Relaxed crystal structures

CaMgSn (F-43m), relaxed in r2SCAN:
{"group": "F-43m", "cell": {"a": 7.133}, "sites": [["Ca", "4c", 0.25, 0.25, 0.25], ["Mg", "4d", 0.75, 0.75, 0.75], ["Sn", "4a", 0, 0, 0]]}

Ca3MgSn2 (I-42d), relaxed in r2SCAN:
{"group": "I-42d", "cell": {"a": 7.359, "c": 14.694}, "sites": [["Mg", "4a", 0, 0, 0], ["Ca", "4b", 0, 0, 0.5], ["Ca", "8c", 0, 0, 0.2489], ["Sn", "8d", 0.2399, 0.25, 0.125]]}

KNaCaSn (F-43m), relaxed in r2SCAN:
{"group": "F-43m", "cell": {"a": 7.883}, "sites": [["Sn", "4a", 0, 0, 0], ["K", "4b", 0.5, 0.5, 0.5], ["Ca", "4c", 0.25, 0.25, 0.25], ["Na", "4d", 0.75, 0.75, 0.75]]}

KCa2In (Fm-3m), relaxed in r2SCAN:
{"group": "Fm-3m", "cell": {"a": 8.119}, "sites": [["In", "4a", 0, 0, 0], ["K", "4b", 0.5, 0.5, 0.5], ["Ca", "8c", 0.25, 0.25, 0.25]]}
